Relaxed surfaces of Y2ZnSi3 (Fddd)

Miller indices refer to the conventional cell with roughly a = 8.1 Å, b = 14.0 Å, c = 16.3 Å. A slab's termination, or an adsorbate's site, needn't be the most stable one. Unless it was free, the lattice is the bulk crystal's, which may come from another functional.

A (011) slab (24 Si, 16 Y and 8 Zn atoms), relaxed in r2SCAN:
48
Lattice="8.054 0 0 0 10.6931 0 0 0 24.169" pbc="T T F"
Si 7.07 1.046 7.611
Si 5.011 6.393 7.611
Si 2.992 0.975 7.675
Si 1.035 6.321 7.675
Y 3.029 4.289 8.203
Y 7.044 4.255 8.154
Y 0.998 9.635 8.203
Y 5.038 9.602 8.154
Zn 5.036 1.926 8.4
Si 1.007 1.963 8.404
Si 3.02 7.31 8.404
Zn 7.045 7.273 8.4
Zn 1.004 3.355 10.317
Si 5.039 3.388 10.27
Zn 3.023 8.702 10.317
Si 7.042 8.735 10.27
Y 3.037 1.132 10.774
Y 7.038 1.107 10.794
Y 0.99 6.479 10.774
Y 5.043 6.454 10.794
Si 7.048 4.231 11.148
Si 5.033 9.578 11.148
Si 3.022 4.185 11.187
Si 1.005 9.532 11.187
Si 5.033 0.328 13.021
Si 1.005 0.374 12.982
Si 3.022 5.72 12.982
Si 7.048 5.674 13.021
Y 0.99 3.427 13.395
Y 5.043 3.452 13.375
Y 3.037 8.773 13.395
Y 7.038 8.798 13.375
Zn 3.023 1.204 13.852
Si 7.042 1.171 13.899
Si 5.039 6.517 13.899
Zn 1.004 6.55 13.852
Si 3.02 2.596 15.765
Zn 7.045 2.633 15.769
Si 1.007 7.942 15.765
Zn 5.036 7.979 15.769
Y 0.998 0.27 15.966
Y 5.038 0.304 16.015
Y 3.029 5.617 15.966
Y 7.044 5.65 16.015
Si 1.035 3.584 16.494
Si 2.992 8.931 16.494
Si 5.011 3.513 16.558
Si 7.07 8.859 16.558

A (011) slab (24 Si, 16 Y and 8 Zn atoms), relaxed in r2SCAN:
48
Lattice="8.054 0 0 0 10.6931 0 0 0 24.1279" pbc="T T F"
Zn 5.034 0.173 7.532
Zn 7.047 5.52 7.532
Si 1.01 0.362 7.584
Si 3.017 5.709 7.584
Y 1.051 3.503 8.2
Y 4.971 3.558 8.19
Y 2.976 8.85 8.2
Y 7.11 8.905 8.19
Si 3.04 1.291 8.316
Si 0.987 6.638 8.316
Si 7.03 1.274 8.378
Si 5.051 6.621 8.378
Si 3.017 2.649 10.322
Si 7.052 2.721 10.278
Si 1.01 7.995 10.322
Si 5.029 8.067 10.278
Y 0.986 0.448 10.688
Y 5.056 0.434 10.734
Y 3.041 5.795 10.688
Y 7.025 5.78 10.734
Si 1.01 3.508 11.183
Zn 5.031 3.475 11.184
Zn 7.05 8.821 11.184
Si 3.017 8.855 11.183
Zn 1.004 5.022 12.944
Si 5.037 4.989 12.944
Si 7.044 10.335 12.944
Zn 3.023 10.369 12.944
Y 2.998 2.716 13.394
Y 7.068 2.702 13.44
Y 5.013 8.049 13.44
Y 1.029 8.063 13.394
Si 1.002 0.43 13.85
Si 5.037 0.502 13.806
Si 3.025 5.776 13.85
Si 7.044 5.848 13.806
Si 1.024 1.876 15.75
Si 3.003 7.223 15.75
Si 5.014 1.859 15.811
Si 7.067 7.206 15.811
Y 0.944 4.938 15.938
Y 5.078 4.994 15.928
Y 3.083 10.285 15.938
Y 7.003 10.34 15.928
Si 7.044 2.788 16.544
Si 5.037 8.135 16.544
Zn 3.02 2.977 16.596
Zn 1.007 8.324 16.596

A (100) slab (36 Si, 24 Y and 12 Zn atoms), relaxed in r2SCAN:
72
Lattice="10.6931 0 0 1.5752 10.5764 0 0 0 25.375" pbc="T T F"
Zn 10.319 3.482 7.336
Zn 7.295 7.095 7.336
Si 1.235 1.65 7.549
Si 4.331 4.474 7.505
Si 2.591 6.103 7.505
Si 5.687 8.926 7.549
Si 7.353 1.014 7.554
Si 10.261 9.562 7.554
Y 4.198 1.288 7.73
Y 7.293 3.969 7.7
Y 10.322 6.607 7.7
Y 2.724 9.289 7.73
Y 9.553 1.304 9.606
Si 6.48 1.742 9.624
Zn 4.962 3.555 9.6
Y 1.931 3.952 9.593
Si 9.6 4.378 9.568
Si 8.015 6.198 9.568
Y 4.991 6.624 9.593
Zn 1.96 7.022 9.6
Si 11.135 8.834 9.624
Y 8.061 9.273 9.606
Si 1.945 0.929 9.658
Si 4.977 9.647 9.658
Si 7.229 0.871 11.664
Y 4.202 1.323 11.679
Zn 1.148 1.773 11.685
Si 10.33 3.548 11.662
Y 7.305 4.003 11.664
Si 4.185 4.36 11.657
Si 2.737 6.216 11.657
Y 10.31 6.573 11.664
Si 7.285 7.029 11.662
Zn 5.773 8.804 11.685
Y 2.719 9.253 11.679
Si 10.386 9.706 11.664
Si 1.883 0.871 13.711
Y 9.549 1.323 13.696
Zn 6.495 1.773 13.69
Si 4.983 3.548 13.713
Y 1.958 4.003 13.711
Si 9.532 4.36 13.718
Si 8.083 6.216 13.718
Y 4.964 6.573 13.711
Si 1.939 7.029 13.713
Zn 11.12 8.804 13.69
Y 8.066 9.253 13.696
Si 5.039 9.706 13.711
Si 7.291 0.929 15.717
Si 10.323 9.647 15.717
Y 4.207 1.304 15.769
Si 1.133 1.742 15.751
Zn 10.308 3.555 15.775
Y 7.278 3.952 15.782
Si 4.253 4.378 15.807
Si 2.669 6.198 15.807
Y 10.337 6.624 15.782
Zn 7.307 7.022 15.775
Si 5.789 8.834 15.751
Y 2.715 9.273 15.769
Y 9.544 1.288 17.645
Y 8.07 9.289 17.645
Y 1.947 3.969 17.675
Y 4.975 6.607 17.675
Si 2.007 1.014 17.821
Si 6.581 1.65 17.826
Si 11.033 8.926 17.826
Si 4.915 9.562 17.821
Si 9.678 4.474 17.87
Si 7.937 6.103 17.87
Zn 4.973 3.482 18.039
Zn 1.949 7.095 18.039

A (130) slab (72 Si, 48 Y and 24 Zn atoms), relaxed in r2SCAN:
144
Lattice="13.9535 0 0 0 16.1979 0 0 0 25.3914" pbc="T T F"
Zn 13.358 1.947 7.316
Zn 4.087 1.972 7.334
Zn 11.064 6.127 7.334
Zn 6.382 6.152 7.316
Si 11.022 10.027 7.504
Si 13.399 10.151 7.513
Si 6.422 14.146 7.513
Si 4.046 14.27 7.504
Si 6.529 2.12 7.565
Si 10.921 2.128 7.554
Si 3.945 5.971 7.554
Si 13.506 5.979 7.565
Si 6.429 10.001 7.554
Si 4.007 10.131 7.557
Si 10.984 14.166 7.557
Si 13.406 14.295 7.554
Y 1.725 -0.001 7.702
Y 8.741 0.045 7.735
Y 1.764 8.054 7.735
Y 8.702 8.1 7.702
Y 1.739 12.144 7.672
Y 8.716 12.153 7.672
Y 8.714 4.042 7.774
Y 1.737 4.057 7.774
Y 5.239 0.024 9.6
Si 0.534 2.016 9.568
Si 2.941 2.008 9.588
Y 5.233 4.039 9.631
Y 12.21 4.06 9.631
Si 7.51 6.083 9.568
Si 9.918 6.091 9.588
Y 5.216 8.11 9.603
Y 12.216 8.075 9.6
Zn 0.539 10.112 9.603
Zn 9.915 10.125 9.601
Si 2.908 10.153 9.632
Si 7.548 10.18 9.623
Y 5.228 12.119 9.57
Y 12.204 12.178 9.57
Si 0.571 14.117 9.623
Si 9.885 14.143 9.632
Zn 2.938 14.172 9.601
Zn 7.516 14.185 9.603
Y 12.193 16.187 9.603
Si 7.545 1.99 9.675
Si 9.905 2.031 9.667
Si 0.568 6.108 9.675
Si 2.929 6.068 9.667
Si 11.035 10.122 11.65
Si 4.058 14.174 11.65
Y 1.751 0.056 11.667
Zn 6.391 2.033 11.705
Zn 11.05 2.038 11.692
Si 4.051 2.066 11.682
Si 13.393 2.075 11.671
Y 1.743 3.999 11.687
Y 8.72 4.1 11.687
Si 6.416 6.024 11.671
Si 11.028 6.033 11.682
Zn 4.073 6.061 11.692
Zn 13.367 6.066 11.705
Y 8.728 8.043 11.667
Y 1.74 8.109 11.689
Si 4.067 10.077 11.67
Si 6.408 10.106 11.667
Si 13.382 10.075 11.659
Y 1.743 12.138 11.671
Y 8.72 12.159 11.671
Si 6.405 14.222 11.659
Si 11.043 14.22 11.67
Si 13.385 14.19 11.667
Y 8.717 16.187 11.689
Y 12.217 0.01 13.703
Si 0.575 1.976 13.733
Si 2.923 2.023 13.742
Si 7.549 2.007 13.724
Si 9.89 1.978 13.722
Y 12.214 4.039 13.72
Y 5.238 4.06 13.72
Si 0.572 6.092 13.724
Si 2.914 6.121 13.722
Si 7.552 6.123 13.733
Si 9.899 6.075 13.742
Y 5.24 8.088 13.703
Y 12.206 8.155 13.724
Zn 2.907 10.136 13.699
Zn 7.566 10.132 13.686
Si 0.564 10.173 13.72
Si 9.906 10.165 13.71
Y 12.214 12.098 13.705
Y 5.237 12.199 13.705
Si 2.929 14.132 13.71
Si 7.541 14.123 13.72
Zn 0.59 14.165 13.686
Zn 9.884 14.16 13.699
Y 5.229 16.142 13.724
Si 4.052 10.13 15.724
Si 6.412 10.089 15.717
Si 11.028 14.167 15.724
Si 13.389 14.207 15.717
Y 8.741 0.011 15.789
Zn 4.042 2.026 15.79
Zn 13.418 2.013 15.789
Si 6.409 2.081 15.768
Si 11.049 2.055 15.76
Y 8.729 4.02 15.822
Y 1.753 4.079 15.822
Si 4.072 6.044 15.76
Si 13.386 6.018 15.768
Zn 6.441 6.086 15.789
Zn 11.019 6.073 15.79
Y 1.764 8.088 15.789
Y 8.718 8.123 15.791
Si 11.016 10.107 15.803
Si 13.423 10.115 15.823
Y 8.724 12.138 15.761
Y 1.747 12.159 15.761
Si 4.039 14.19 15.803
Si 6.447 14.182 15.823
Y 1.741 16.174 15.791
Y 5.244 12.141 17.617
Y 12.22 12.156 17.617
Y 5.255 0.001 17.69
Y 12.218 4.045 17.72
Y 5.241 4.054 17.72
Y 5.217 8.144 17.657
Y 12.232 8.098 17.69
Y 12.193 16.153 17.657
Si 7.528 1.902 17.837
Si 9.95 2.032 17.835
Si 2.973 6.067 17.835
Si 0.551 6.197 17.837
Si 3.036 10.227 17.837
Si 7.428 10.218 17.826
Si 0.451 14.078 17.826
Si 10.012 14.07 17.837
Si 2.935 1.928 17.887
Si 0.558 2.052 17.878
Si 7.535 6.047 17.878
Si 9.911 6.171 17.887
Zn 0.599 10.046 18.076
Zn 9.87 10.071 18.058
Zn 2.893 14.226 18.058
Zn 7.576 14.251 18.076
